Relaxed structures from a DFT study of H at the coincidence interface of Ru(0001) with N-terminated wurtzite AlN(000-1)

They can include metastable forms and reference structures, such as a clean host or a free molecule. Learned potentials proposed many of the starting structures, and made any amorphous part.

A periodic cell (Al36HN36Ru84), relaxed in r2SCAN with the first 30 atoms held:
157
Lattice="8.1129 4.684 0 -8.1129 4.684 0 0 0 25.2926" pbc="T T T"
N 0.906 1.561 21.113
N -1.788 3.129 21.113
N 3.62 3.129 21.113
N -4.504 4.696 21.113
N 0.905 4.696 21.113
N 6.314 4.696 21.113
N -1.799 6.245 21.113
N 3.61 6.245 21.113
N 0.916 7.813 21.113
Al -2.707 1.585 21.735
Al 2.702 1.585 21.735
Al -5.381 3.128 21.735
Al 0.028 3.128 21.735
Al -2.707 4.673 21.735
Al 2.701 4.673 21.735
Al -0.002 6.269 21.735
Al -2.676 7.812 21.735
Al -0.003 9.357 21.735
Ru 0.454 0.797 24.233
Ru -3.598 3.129 24.205
Ru -0.901 3.12 24.233
Ru 1.81 3.129 24.205
Ru 4.508 3.12 24.233
Ru -4.94 5.469 24.233
Ru -2.25 5.481 24.233
Ru 0.469 5.469 24.233
Ru 3.159 5.481 24.233
Ru 5.878 5.469 24.233
Ru -0.894 7.813 24.205
Ru 1.803 7.804 24.233
Ru -0.893 1.568 1.019
Ru 1.833 1.572 1.015
Ru -4.958 3.889 1.016
Ru -2.26 3.928 1.017
Ru 0.451 3.889 1.017
Ru 3.149 3.928 1.016
Ru 5.86 3.889 1.017
Ru -3.597 6.252 1.019
Ru -0.871 6.256 1.016
Ru 1.812 6.252 1.019
Ru 4.537 6.256 1.016
Ru 0.444 8.612 1.016
Ru 0.466 0.795 3.133
Ru -3.597 3.131 3.135
Ru -0.9 3.131 3.132
Ru 1.812 3.13 3.135
Ru 4.509 3.131 3.132
Ru -4.946 5.465 3.132
Ru -2.238 5.479 3.133
Ru 0.463 5.465 3.132
Ru 3.17 5.478 3.133
Ru 5.871 5.466 3.132
Ru -0.892 7.815 3.135
Ru 1.804 7.815 3.132
Ru -0.892 1.569 5.272
Ru 1.812 1.569 5.278
Ru -4.95 3.912 5.278
Ru -2.244 3.911 5.277
Ru 0.459 3.911 5.276
Ru 3.164 3.911 5.277
Ru 5.868 3.912 5.276
Ru -3.596 6.253 5.271
Ru -0.892 6.253 5.277
Ru 1.813 6.253 5.271
Ru 4.516 6.253 5.277
Ru 0.46 8.595 5.278
Ru 0.449 0.786 7.419
Ru -3.597 3.13 7.42
Ru -0.886 3.128 7.42
Ru 1.812 3.131 7.42
Ru 4.527 3.129 7.421
Ru -4.945 5.484 7.418
Ru -2.249 5.47 7.421
Ru 0.461 5.48 7.42
Ru 3.158 5.466 7.422
Ru 5.867 5.483 7.421
Ru -0.893 7.815 7.421
Ru 1.822 7.807 7.417
Ru 1.782 1.583 9.534
Ru -4.921 3.933 9.533
Ru -2.221 3.893 9.542
Ru 0.466 3.942 9.541
Ru 3.188 3.889 9.545
Ru 5.877 3.944 9.544
Ru -0.919 6.244 9.542
Ru 4.487 6.246 9.546
Ru 0.464 8.562 9.534
Ru -0.902 1.575 9.556
Ru 1.814 6.243 9.556
Ru -3.586 6.261 9.556
H -6.301 4.693 10.78
Ru 0.333 0.682 11.641
Ru -3.58 3.134 11.561
Ru -0.748 3.129 11.608
Ru 1.804 3.148 11.561
Ru 4.676 3.134 11.611
Ru 3.088 5.337 11.611
Ru -2.316 5.352 11.608
Ru -4.978 5.639 11.642
Ru 0.391 5.599 11.609
Ru 5.788 5.611 11.613
Ru -0.901 7.803 11.56
Ru 1.972 7.759 11.64
N 0.006 0.03 13.698
N -2.688 1.554 13.686
N -0.009 3.124 13.684
N 5.399 3.125 13.686
N -2.694 4.704 13.681
N 2.715 4.703 13.684
N -5.381 6.237 13.7
N 0.017 6.239 13.683
N 2.689 7.799 13.701
Al 0.917 1.574 14.242
Al -1.8 3.128 14.237
Al 3.61 3.13 14.242
Al -4.499 4.677 14.242
Al 0.909 4.686 14.237
Al 6.315 4.686 14.243
Al -1.795 6.253 14.237
Al 3.615 6.25 14.243
Al 0.896 7.816 14.241
N 0.913 1.573 16.148
N -1.801 3.128 16.144
N 3.608 3.13 16.148
N -4.498 4.681 16.148
N 0.91 4.685 16.144
N 6.317 4.685 16.148
N -1.794 6.254 16.144
N 3.616 6.253 16.148
N 0.9 7.813 16.147
Al 0.007 0.009 16.725
Al -2.697 1.566 16.726
Al -5.406 3.126 16.725
Al 0.005 3.128 16.725
Al 5.414 3.127 16.726
Al -2.696 4.69 16.725
Al 2.711 4.69 16.727
Al -5.399 6.248 16.725
Al 0.007 6.249 16.725
N 0.006 0.005 18.627
N -2.698 1.568 18.628
N 2.712 1.567 18.627
N -5.402 3.127 18.627
N 0.008 3.128 18.627
N 5.417 3.128 18.628
N -2.697 4.689 18.627
N 2.71 4.689 18.628
N 0.006 6.251 18.627
Al 0.908 1.565 19.208
Al -1.793 3.128 19.209
Al 3.616 3.128 19.209
Al -4.502 4.691 19.208
Al 0.907 4.692 19.209
Al 6.316 4.692 19.209
Al -1.797 6.248 19.209
Al 3.611 6.248 19.208
Al 0.911 7.812 19.208

A periodic cell (Al36HN36Ru84), relaxed in r2SCAN with the first 30 atoms held:
157
Lattice="8.1129 4.684 0 -8.1129 4.684 0 0 0 25.2926" pbc="T T T"
N 0.906 1.561 21.113
N -1.788 3.129 21.113
N 3.62 3.129 21.113
N -4.504 4.696 21.113
N 0.905 4.696 21.113
N 6.314 4.696 21.113
N -1.799 6.245 21.113
N 3.61 6.245 21.113
N 0.916 7.813 21.113
Al -2.707 1.585 21.735
Al 2.702 1.585 21.735
Al -5.381 3.128 21.735
Al 0.028 3.128 21.735
Al -2.707 4.673 21.735
Al 2.701 4.673 21.735
Al -0.002 6.269 21.735
Al -2.676 7.812 21.735
Al -0.003 9.357 21.735
Ru 0.454 0.797 24.233
Ru -3.598 3.129 24.205
Ru -0.901 3.12 24.233
Ru 1.81 3.129 24.205
Ru 4.508 3.12 24.233
Ru -4.94 5.469 24.233
Ru -2.25 5.481 24.233
Ru 0.469 5.469 24.233
Ru 3.159 5.481 24.233
Ru 5.878 5.469 24.233
Ru -0.894 7.813 24.205
Ru 1.803 7.804 24.233
Ru -0.895 1.568 1.019
Ru 1.831 1.573 1.016
Ru -4.96 3.89 1.016
Ru -2.262 3.928 1.015
Ru 0.449 3.89 1.016
Ru 3.147 3.928 1.017
Ru 5.857 3.89 1.016
Ru -3.599 6.252 1.02
Ru -0.873 6.257 1.016
Ru 1.809 6.252 1.02
Ru 4.536 6.257 1.015
Ru 0.442 8.612 1.017
Ru 0.461 0.796 3.133
Ru -3.601 3.132 3.135
Ru -0.905 3.132 3.133
Ru 1.807 3.132 3.136
Ru 4.504 3.132 3.133
Ru -4.951 5.465 3.132
Ru -2.243 5.479 3.133
Ru 0.458 5.465 3.133
Ru 3.166 5.479 3.133
Ru 5.867 5.466 3.133
Ru -0.897 7.816 3.136
Ru 1.8 7.816 3.133
Ru -0.899 1.571 5.274
Ru 1.805 1.57 5.277
Ru -4.957 3.912 5.277
Ru -2.251 3.913 5.279
Ru 0.451 3.912 5.278
Ru 3.157 3.913 5.278
Ru 5.86 3.913 5.276
Ru -3.604 6.254 5.272
Ru -0.899 6.254 5.277
Ru 1.805 6.254 5.272
Ru 4.509 6.255 5.279
Ru 0.453 8.597 5.278
Ru 0.446 0.787 7.418
Ru -3.611 3.132 7.421
Ru -0.891 3.13 7.421
Ru 1.803 3.134 7.425
Ru 4.514 3.127 7.42
Ru -4.96 5.483 7.42
Ru -2.261 5.474 7.418
Ru 0.452 5.483 7.421
Ru 3.148 5.471 7.42
Ru 5.857 5.48 7.419
Ru -0.903 7.814 7.422
Ru 1.807 7.814 7.421
Ru -0.883 1.554 9.55
Ru 1.774 1.56 9.545
Ru -4.964 3.947 9.539
Ru -2.237 3.926 9.53
Ru 0.463 3.949 9.543
Ru 3.179 3.898 9.546
Ru 5.859 3.936 9.537
Ru -0.931 6.246 9.546
Ru 4.462 6.237 9.539
Ru 0.467 8.582 9.543
Ru -3.607 6.253 9.562
Ru 1.8 6.254 9.561
H -2.152 2.465 10.738
Ru 0.382 0.659 11.621
Ru -0.711 3.148 11.647
Ru 1.817 3.136 11.552
Ru 4.648 3.121 11.608
Ru -3.667 3.161 11.586
Ru -2.328 5.364 11.622
Ru 3.075 5.352 11.616
Ru -5.032 5.599 11.612
Ru 0.378 5.609 11.615
Ru 5.776 5.558 11.644
Ru -0.913 7.822 11.554
Ru 1.924 7.816 11.599
N 0.028 0.021 13.692
N -5.395 3.12 13.667
N 0.001 3.124 13.697
N -2.681 4.705 13.69
N 2.724 4.704 13.684
N -5.379 6.235 13.687
N 0.033 6.236 13.689
N 5.441 6.22 13.709
N -2.703 7.803 13.683
Al 0.924 1.57 14.243
Al -1.795 3.122 14.242
Al 3.618 3.127 14.237
Al -4.487 4.686 14.239
Al 0.921 4.683 14.242
Al 6.335 4.674 14.25
Al 3.631 6.247 14.241
Al -1.778 6.252 14.24
Al 0.921 7.811 14.233
N 0.921 1.57 16.148
N -1.794 3.126 16.148
N 3.616 3.127 16.144
N -4.49 4.682 16.145
N 0.92 4.682 16.148
N -1.783 6.253 16.146
N 3.623 6.253 16.146
N 0.916 7.81 16.141
N 6.331 4.677 16.153
Al -2.688 1.561 16.724
Al -5.394 3.125 16.727
Al 0.013 3.126 16.726
Al -8.094 4.688 16.726
Al -2.688 4.689 16.725
Al 2.72 4.689 16.726
Al -5.392 6.248 16.725
Al 0.018 6.248 16.724
Al -2.691 7.808 16.728
N -2.693 1.566 18.627
N -5.395 3.127 18.628
N 0.012 3.127 18.628
N -8.1 4.687 18.627
N -2.693 4.688 18.627
N 2.716 4.687 18.627
N -5.396 6.25 18.627
N 0.012 6.251 18.626
N -2.692 7.81 18.628
Al 0.912 1.563 19.209
Al -1.789 3.127 19.208
Al 3.62 3.127 19.21
Al -4.497 4.691 19.209
Al 0.911 4.691 19.208
Al 6.321 4.69 19.208
Al -1.792 6.247 19.209
Al 3.616 6.247 19.209
Al 0.916 7.811 19.21

A periodic cell (Al36HN36Ru84), relaxed in r2SCAN with the first 30 atoms held:
157
Lattice="8.1129 4.684 0 -8.1129 4.684 0 0 0 25.2926" pbc="T T T"
N 0.906 1.561 21.113
N -1.788 3.129 21.113
N 3.62 3.129 21.113
N -4.504 4.696 21.113
N 0.905 4.696 21.113
N 6.314 4.696 21.113
N -1.799 6.245 21.113
N 3.61 6.245 21.113
N 0.916 7.813 21.113
Al -2.707 1.585 21.735
Al 2.702 1.585 21.735
Al -5.381 3.128 21.735
Al 0.028 3.128 21.735
Al -2.707 4.673 21.735
Al 2.701 4.673 21.735
Al -0.002 6.269 21.735
Al -2.676 7.812 21.735
Al -0.003 9.357 21.735
Ru 0.454 0.797 24.233
Ru -3.598 3.129 24.205
Ru -0.901 3.12 24.233
Ru 1.81 3.129 24.205
Ru 4.508 3.12 24.233
Ru -4.94 5.469 24.233
Ru -2.25 5.481 24.233
Ru 0.469 5.469 24.233
Ru 3.159 5.481 24.233
Ru 5.878 5.469 24.233
Ru -0.894 7.813 24.205
Ru 1.803 7.804 24.233
Ru -0.896 1.563 1.017
Ru 1.83 1.568 1.012
Ru -4.961 3.884 1.012
Ru -2.264 3.923 1.013
Ru 0.447 3.884 1.013
Ru 3.145 3.923 1.012
Ru 5.856 3.884 1.013
Ru -3.601 6.247 1.016
Ru 1.808 6.247 1.016
Ru -0.874 6.252 1.012
Ru 4.535 6.252 1.012
Ru 0.441 8.607 1.012
Ru 0.459 0.785 3.127
Ru -3.604 3.122 3.129
Ru -0.908 3.122 3.127
Ru 1.805 3.121 3.129
Ru 4.501 3.122 3.125
Ru -4.954 5.456 3.125
Ru -2.245 5.47 3.126
Ru 0.455 5.455 3.125
Ru 3.162 5.469 3.125
Ru 5.864 5.456 3.125
Ru -0.9 7.805 3.128
Ru 1.796 7.806 3.125
Ru -0.904 1.554 5.261
Ru 1.8 1.554 5.267
Ru -4.963 3.896 5.265
Ru -2.257 3.898 5.268
Ru 0.447 3.898 5.267
Ru 3.153 3.897 5.266
Ru 5.856 3.896 5.265
Ru -3.608 6.239 5.26
Ru -0.903 6.239 5.265
Ru 1.8 6.239 5.261
Ru 4.504 6.238 5.264
Ru 0.448 8.58 5.265
Ru 0.438 0.762 7.403
Ru -3.618 3.11 7.404
Ru -0.9 3.107 7.402
Ru 1.798 3.109 7.405
Ru 4.509 3.107 7.405
Ru -4.964 5.461 7.403
Ru -2.267 5.455 7.405
Ru 0.442 5.466 7.405
Ru 3.139 5.452 7.406
Ru 5.848 5.459 7.399
Ru -0.907 7.793 7.411
Ru 1.801 7.79 7.409
Ru -0.912 1.527 9.528
Ru 1.762 1.529 9.521
Ru -4.966 3.918 9.526
Ru -2.257 3.88 9.514
Ru 0.454 3.926 9.518
Ru 3.172 3.878 9.517
Ru 5.854 3.918 9.526
Ru -3.616 6.231 9.543
Ru -0.936 6.218 9.539
Ru 4.467 6.218 9.527
Ru 0.463 8.556 9.534
Ru 1.79 6.229 9.553
Ru -3.628 3.108 11.528
Ru -0.872 3.093 11.494
Ru 1.825 3.09 11.508
Ru -0.921 7.795 11.541
Ru 0.366 0.65 11.605
Ru 4.636 3.109 11.589
Ru -2.345 5.33 11.594
Ru 3.07 5.327 11.603
Ru -5.036 5.573 11.59
Ru 0.378 5.578 11.613
Ru 5.779 5.571 11.591
Ru 1.93 7.792 11.595
H 0.349 3.404 12.915
N 0.034 0.053 13.701
N -2.655 1.579 13.676
N -5.4 3.141 13.68
N 5.419 3.14 13.674
N -2.666 4.726 13.687
N 2.732 4.729 13.703
N -5.376 6.263 13.676
N 0.043 6.25 13.7
N 0.038 3.167 13.911
Al 3.628 3.151 14.235
Al -4.478 4.704 14.225
Al 6.339 4.702 14.234
Al -1.772 6.274 14.237
Al 3.644 6.277 14.229
Al 0.92 7.837 14.235
Al 0.964 1.545 14.299
Al -1.819 3.155 14.271
Al 0.976 4.786 14.356
N 3.623 3.144 16.147
N -4.48 4.701 16.139
N 6.335 4.699 16.145
N -1.775 6.271 16.149
N 3.639 6.273 16.144
N 0.919 7.83 16.147
N 0.935 1.579 16.184
N -1.784 3.144 16.162
N 0.939 4.722 16.219
Al 0.02 0.016 16.739
Al -2.679 1.577 16.734
Al -5.386 3.144 16.724
Al 0.026 3.145 16.747
Al 5.429 3.142 16.726
Al -2.683 4.71 16.732
Al -5.375 6.262 16.741
Al 2.748 4.711 16.751
Al 0.018 6.282 16.754
N 0.014 0.012 18.634
N -2.687 1.576 18.631
N 2.725 1.576 18.635
N -5.391 3.137 18.626
N 0.018 3.137 18.639
N 5.426 3.137 18.627
N -2.689 4.698 18.63
N 2.729 4.698 18.642
N 0.013 6.267 18.644
Al 0.917 1.571 19.213
Al -1.785 3.137 19.214
Al 3.628 3.135 19.217
Al -4.492 4.698 19.214
Al 0.918 4.703 19.212
Al 6.323 4.699 19.214
Al -1.791 6.258 19.215
Al 3.623 6.26 19.216
Al 0.922 7.823 19.217

A periodic cell (Al36HN36Ru83), relaxed in r2SCAN with the first 30 atoms held:
156
Lattice="8.1129 4.684 0 -8.1129 4.684 0 0 0 25.2926" pbc="T T T"
N 0.906 1.561 21.113
N -1.788 3.129 21.113
N 3.62 3.129 21.113
N -4.504 4.696 21.113
N 0.905 4.696 21.113
N 6.314 4.696 21.113
N -1.799 6.245 21.113
N 3.61 6.245 21.113
N 0.916 7.813 21.113
Al -2.707 1.585 21.735
Al 2.702 1.585 21.735
Al -5.381 3.128 21.735
Al 0.028 3.128 21.735
Al -2.707 4.673 21.735
Al 2.701 4.673 21.735
Al -0.002 6.269 21.735
Al -2.676 7.812 21.735
Al -0.003 9.357 21.735
Ru 0.454 0.797 24.233
Ru -3.598 3.129 24.205
Ru -0.901 3.12 24.233
Ru 1.81 3.129 24.205
Ru 4.508 3.12 24.233
Ru -4.94 5.469 24.233
Ru -2.25 5.481 24.233
Ru 0.469 5.469 24.233
Ru 3.159 5.481 24.233
Ru 5.878 5.469 24.233
Ru -0.894 7.813 24.205
Ru 1.803 7.804 24.233
Ru -0.893 1.566 1.026
Ru 1.834 1.573 1.014
Ru -4.958 3.887 1.02
Ru -2.261 3.927 1.02
Ru 0.452 3.887 1.016
Ru 3.147 3.926 1.016
Ru 5.86 3.888 1.02
Ru -3.597 6.251 1.026
Ru -0.871 6.255 1.019
Ru 1.812 6.25 1.026
Ru 4.538 6.255 1.019
Ru 0.444 8.61 1.02
Ru 0.466 0.794 3.134
Ru -3.597 3.129 3.141
Ru -0.899 3.128 3.135
Ru 4.508 3.129 3.134
Ru -4.946 5.464 3.135
Ru -2.241 5.477 3.14
Ru 0.463 5.463 3.134
Ru 3.169 5.476 3.136
Ru 5.872 5.465 3.139
Ru -0.892 7.812 3.142
Ru 1.804 7.812 3.139
Ru 1.812 3.128 3.156
Ru -0.892 1.566 5.293
Ru 1.812 1.562 5.281
Ru -4.948 3.906 5.281
Ru -2.247 3.906 5.282
Ru 0.456 3.91 5.279
Ru 3.166 3.909 5.282
Ru 5.869 3.911 5.28
Ru -3.598 6.25 5.294
Ru 1.811 6.248 5.294
Ru -0.896 6.25 5.281
Ru 4.516 6.253 5.283
Ru 0.459 8.589 5.281
Ru 0.452 0.778 7.42
Ru -3.596 3.127 7.44
Ru -0.88 3.128 7.43
Ru 1.814 3.129 7.429
Ru 4.525 3.125 7.422
Ru -4.952 5.478 7.433
Ru -2.254 5.46 7.443
Ru 0.46 5.476 7.424
Ru 3.162 5.459 7.43
Ru 5.869 5.48 7.444
Ru -0.895 7.81 7.437
Ru 1.822 7.806 7.439
Ru 1.792 1.588 9.52
Ru 0.511 3.933 9.528
Ru 3.155 3.862 9.543
Ru -0.929 6.235 9.549
Ru 0.481 8.557 9.54
Ru -0.88 1.574 9.567
Ru -4.944 3.941 9.553
Ru -2.217 3.883 9.559
Ru 5.877 3.946 9.552
Ru 1.813 6.232 9.569
Ru 4.488 6.241 9.553
Ru -3.61 6.259 9.576
H 0.945 2.365 11.495
Ru 0.385 0.626 11.613
Ru -3.611 3.132 11.566
Ru -0.62 3.138 11.631
Ru 4.672 3.136 11.624
Ru 3.04 5.242 11.609
Ru -2.332 5.326 11.62
Ru 0.38 5.614 11.62
Ru 5.792 5.623 11.618
Ru -5.065 5.689 11.62
Ru -0.902 7.8 11.552
Ru 1.963 7.808 11.61
N 0.014 0.031 13.692
N -2.685 1.56 13.676
N -0.033 3.14 13.699
N 5.396 3.131 13.684
N -2.696 4.715 13.68
N 2.718 4.715 13.655
N -5.384 6.234 13.666
N 0.018 6.245 13.68
N 2.695 7.809 13.67
Al 0.918 1.595 14.212
Al -1.807 3.138 14.241
Al 3.588 3.133 14.213
Al -4.502 4.69 14.233
Al 0.916 4.676 14.216
Al 6.32 4.691 14.239
Al -1.794 6.26 14.239
Al 3.614 6.254 14.228
Al 0.904 7.821 14.236
N 0.913 1.578 16.132
N -1.808 3.133 16.148
N 3.605 3.133 16.13
N -4.5 4.686 16.141
N 0.912 4.69 16.133
N 6.318 4.689 16.143
N -1.793 6.259 16.143
N 3.615 6.258 16.137
N 0.904 7.817 16.141
Al 0.01 0.015 16.715
Al -2.699 1.569 16.723
Al 2.71 1.57 16.714
Al -5.403 3.13 16.721
Al 0.005 3.133 16.712
Al 5.41 3.132 16.717
Al -2.7 4.695 16.724
Al 2.711 4.694 16.716
Al 0.01 6.252 16.718
N 0.007 0.008 18.622
N -2.699 1.569 18.626
N 2.711 1.57 18.622
N -5.401 3.13 18.625
N 0.008 3.131 18.621
N 5.415 3.13 18.623
N -2.699 4.692 18.627
N 2.711 4.691 18.622
N 0.007 6.254 18.623
Al 0.907 1.568 19.203
Al -1.793 3.131 19.204
Al 3.615 3.13 19.205
Al -4.503 4.695 19.205
Al 0.907 4.694 19.204
Al 6.316 4.694 19.204
Al 3.611 6.25 19.206
Al -1.797 6.251 19.205
Al 0.911 7.815 19.204

A slab (Al36HN36Ru84, net moment 4.8 μB), relaxed in r2SCAN with the first 30 atoms held:
157
Lattice="8.1129 4.684 0 -8.1129 4.684 0 0 0 36.14" pbc="T T F"
N 0.907 1.561 13.848
N -1.787 3.129 13.848
N 3.621 3.129 13.848
N -4.502 4.696 13.848
N 0.906 4.696 13.848
N 6.315 4.696 13.848
N -1.798 6.245 13.848
N 3.611 6.245 13.848
N 0.917 7.813 13.848
Al -2.706 1.585 14.47
Al 2.703 1.585 14.47
Al -5.38 3.128 14.47
Al 0.029 3.128 14.47
Al -2.706 4.672 14.47
Al 2.702 4.672 14.47
Al -0.001 6.269 14.47
Al -2.675 7.812 14.47
Al -0.002 9.356 14.47
Ru -3.597 3.128 16.94
Ru 1.811 3.128 16.94
Ru -0.893 7.812 16.94
Ru 0.455 0.797 16.967
Ru -0.9 3.12 16.967
Ru 4.509 3.12 16.967
Ru -4.939 5.469 16.967
Ru -2.249 5.481 16.967
Ru 0.47 5.468 16.967
Ru 3.16 5.481 16.967
Ru 5.879 5.468 16.967
Ru 1.804 7.804 16.967
H 2.713 1.567 5.408
N 2.713 1.567 6.43
N 0.014 0.009 6.506
N -2.701 4.692 6.506
N 2.713 4.684 6.506
N -2.696 1.567 6.645
N 0.009 6.251 6.646
N -5.4 3.132 6.65
N 0.012 3.127 6.65
N 5.414 3.127 6.65
Al 0.893 1.506 6.976
Al -1.831 3.192 6.975
Al 3.57 3.174 6.975
Al -4.437 4.706 6.976
Al 0.981 4.692 6.978
Al 6.392 4.69 6.975
Al -1.828 6.188 6.978
Al 3.578 6.187 6.975
Al 0.873 7.873 6.978
N 0.93 1.579 8.909
N -1.787 3.116 8.922
N 3.615 3.106 8.909
N -4.519 4.701 8.909
N 0.896 4.69 8.923
N 6.304 4.691 8.922
N -1.788 6.263 8.923
N 3.622 6.263 8.922
N 0.918 7.801 8.923
Al 0.011 0.009 9.426
Al -2.701 4.69 9.426
Al 2.715 4.685 9.426
Al -2.696 1.568 9.468
Al 2.713 1.568 9.487
Al -5.397 3.133 9.463
Al 0.012 3.125 9.463
Al 5.413 3.128 9.463
Al 0.008 6.252 9.469
N 0.008 0.006 11.362
N -2.697 1.569 11.383
N 2.712 1.569 11.392
N -5.397 3.13 11.381
N 0.012 3.127 11.381
N 5.417 3.129 11.381
N -2.698 4.688 11.362
N 2.713 4.687 11.362
N 0.008 6.253 11.384
Al 0.905 1.562 11.931
Al -1.792 3.131 11.926
Al 3.617 3.133 11.931
Al -4.497 4.691 11.931
Al 0.911 4.692 11.926
Al 6.32 4.692 11.926
Al -1.798 6.246 11.926
Al 3.611 6.246 11.926
Al 0.913 7.816 11.926
Ru -0.892 1.567 19.046
Ru 1.835 1.571 19.042
Ru -4.957 3.888 19.043
Ru -2.259 3.928 19.042
Ru 0.452 3.888 19.043
Ru 3.149 3.928 19.042
Ru 5.861 3.888 19.043
Ru -3.596 6.251 19.045
Ru -0.87 6.255 19.042
Ru 1.812 6.251 19.045
Ru 4.539 6.255 19.042
Ru 0.445 8.612 19.043
Ru 0.465 0.794 21.161
Ru -3.597 3.128 21.162
Ru -0.903 3.129 21.161
Ru 1.812 3.128 21.162
Ru 4.506 3.129 21.161
Ru -4.946 5.462 21.161
Ru -2.239 5.478 21.161
Ru 0.463 5.462 21.161
Ru 3.17 5.478 21.161
Ru 5.871 5.462 21.161
Ru -0.893 7.812 21.162
Ru 1.802 7.813 21.161
Ru -0.893 1.566 23.307
Ru 1.812 1.567 23.308
Ru -4.951 3.907 23.307
Ru -2.247 3.91 23.308
Ru 0.458 3.907 23.307
Ru 3.162 3.91 23.308
Ru 5.866 3.907 23.307
Ru -3.598 6.25 23.307
Ru -0.892 6.251 23.308
Ru 1.811 6.25 23.307
Ru 4.517 6.251 23.308
Ru 0.458 8.594 23.308
Ru 0.458 0.785 25.447
Ru -3.598 3.129 25.447
Ru -0.892 3.128 25.447
Ru 1.811 3.128 25.447
Ru 4.517 3.128 25.447
Ru -4.95 5.471 25.447
Ru -2.246 5.469 25.447
Ru 0.459 5.471 25.447
Ru 3.163 5.469 25.447
Ru 5.867 5.471 25.447
Ru -0.893 7.812 25.447
Ru 1.813 7.812 25.447
Ru -0.891 1.569 27.58
Ru 1.814 1.568 27.581
Ru -4.947 3.91 27.581
Ru -2.243 3.911 27.581
Ru 0.462 3.91 27.581
Ru 3.166 3.911 27.581
Ru 5.87 3.91 27.581
Ru -3.595 6.253 27.58
Ru -0.89 6.252 27.581
Ru 1.813 6.253 27.58
Ru 4.518 6.252 27.581
Ru 0.462 8.595 27.581
Ru 0.463 0.788 29.626
Ru -3.595 3.13 29.626
Ru -0.891 3.13 29.626
Ru 1.814 3.13 29.626
Ru 4.518 3.13 29.626
Ru -4.947 5.471 29.626
Ru -2.242 5.472 29.626
Ru 0.462 5.471 29.626
Ru 3.167 5.472 29.626
Ru 5.871 5.471 29.626
Ru -0.891 7.814 29.626
Ru 1.814 7.814 29.626
